Relaxed structures: Pm-3m YAg(110) on Pnma LaYO3(001)

3 cells of YAg(110) on 1 of LaYO3(001), with [1-11] along [100]; the film is strained by −2.9% and −4.0% in the plane and +3.3% along its normal. The learned potential PET-MAD placed the film on the substrate, for up to three pairs of terminations. DFT then relaxed up to 6 Å on each side of the interface, with the rest of the substrate held and the rest of the film rigid, and the same atoms of each slab alone.

The interface (15 Ag, 14 La, 42 O and 29 Y atoms), relaxed in r2SCAN+rVV10:
100
Lattice="6.0746 0 0 0 8.4871 0 0 0 46.08" pbc="T T F"
O 2.26 0.183 6.983
O 2.263 4.059 6.987
O 0.551 6.366 7.395
La 2.94 6.367 7.51
La 3.257 2.121 7.69
Y 0.226 4.265 7.846
Y 0.224 8.466 7.846
O 5.654 2.121 7.987
O 4.309 4.893 8.883
O 4.305 7.842 8.877
O 1.014 4.527 9.803
O 1.011 8.207 9.803
O 2.721 2.122 9.929
La 5.748 6.364 10.565
Y 3.072 4.263 10.661
Y 3.071 8.466 10.661
La 0.363 2.122 10.84
O 3.391 6.366 11.445
O 4.896 0.587 11.818
O 4.896 3.657 11.818
O 1.859 0.587 12.5
O 1.859 3.657 12.5
O 0.364 6.365 12.862
La 3.339 2.122 13.533
Y 0 0 13.626
Y 0 4.244 13.626
La 2.735 6.365 13.719
O 5.711 2.122 14.39
O 4.215 4.83 14.752
O 4.215 7.901 14.752
O 1.178 4.83 15.434
O 1.178 7.901 15.434
O 2.674 2.122 15.796
La 5.772 6.365 16.467
Y 3.037 0 16.56
Y 3.037 4.244 16.56
La 0.302 2.122 16.653
O 3.401 6.365 17.323
O 4.896 0.587 17.686
O 4.896 3.657 17.686
O 1.859 0.587 18.367
O 1.859 3.657 18.367
O 0.364 6.365 18.73
La 3.339 2.122 19.401
Y 0 0 19.494
Y 0 4.244 19.494
La 2.735 6.365 19.587
O 5.711 2.122 20.257
O 4.215 4.83 20.62
O 4.215 7.901 20.62
O 1.162 4.803 21.316
O 1.204 7.883 21.285
O 2.671 2.122 21.671
La 5.754 6.369 22.292
Y 3.044 0.043 22.406
La 0.285 2.177 22.541
Y 3.012 4.209 22.45
O 3.382 6.366 23.089
O 4.992 0.486 23.475
O 4.879 3.696 23.575
O 1.714 3.582 24.218
O 1.919 0.471 24.328
O 0.331 6.343 24.625
La 2.724 6.457 25.271
Y 6.032 8.457 25.31
Y 5.929 4.288 25.415
La 3.226 2.106 25.48
O 5.724 2.103 26.11
O 3.766 4.561 26.259
O 4.107 8.027 26.277
Y 0.257 2.089 28.212
Y 2.94 4.628 28.273
Y 4.385 7.719 28.384
Ag 1.364 7.646 28.534
Ag 6.033 5.041 28.597
Ag 3.247 1.876 28.852
Ag 5.434 0.525 31.009
Ag 1.564 3.43 30.999
Ag 3.514 6.224 31.031
Y 2.39 0.552 31.23
Y 4.598 3.386 31.164
Y 0.497 6.228 31.191
Y 0.478 1.968 33.775
Ag 3.515 1.968 33.775
Y 2.503 4.796 33.775
Ag 5.54 4.796 33.775
Ag 1.491 7.626 33.775
Y 4.528 7.626 33.775
Y 2.501 0.552 36.367
Y 4.525 3.381 36.367
Y 0.476 6.21 36.367
Ag 5.539 0.555 36.544
Ag 1.489 3.384 36.544
Ag 3.514 6.213 36.544
Ag 3.514 1.969 38.779
Ag 5.539 4.798 38.779
Ag 1.489 7.627 38.779
Y 0.477 1.969 39.115
Y 2.501 4.798 39.115
Y 4.526 7.627 39.115

The strained slab of Pm-3m YAg(110) alone (15 Ag and 15 Y atoms), relaxed in r2SCAN+rVV10:
30
Lattice="6.0746 0 0 0 8.4871 0 0 0 24" pbc="T T F"
Y 0.496 1.945 6.571
Y 2.52 4.774 6.571
Y 4.545 7.603 6.571
Ag 3.533 1.945 6.986
Ag 5.558 4.774 6.986
Ag 1.508 7.603 6.986
Ag 5.559 0.531 9.159
Ag 1.508 3.359 9.159
Ag 3.533 6.188 9.159
Y 2.521 0.53 9.424
Y 4.546 3.359 9.424
Y 0.496 6.188 9.424
Y 0.496 1.944 11.996
Ag 3.534 1.944 11.996
Y 2.521 4.773 11.996
Ag 5.559 4.773 11.996
Ag 1.509 7.602 11.996
Y 4.546 7.602 11.996
Y 2.519 0.529 14.588
Y 4.543 3.358 14.588
Y 0.494 6.187 14.588
Ag 5.557 0.531 14.765
Ag 1.507 3.361 14.765
Ag 3.532 6.19 14.765
Ag 3.532 1.945 17
Ag 5.557 4.774 17
Ag 1.508 7.603 17
Y 0.495 1.946 17.336
Y 2.52 4.775 17.336
Y 4.545 7.604 17.336
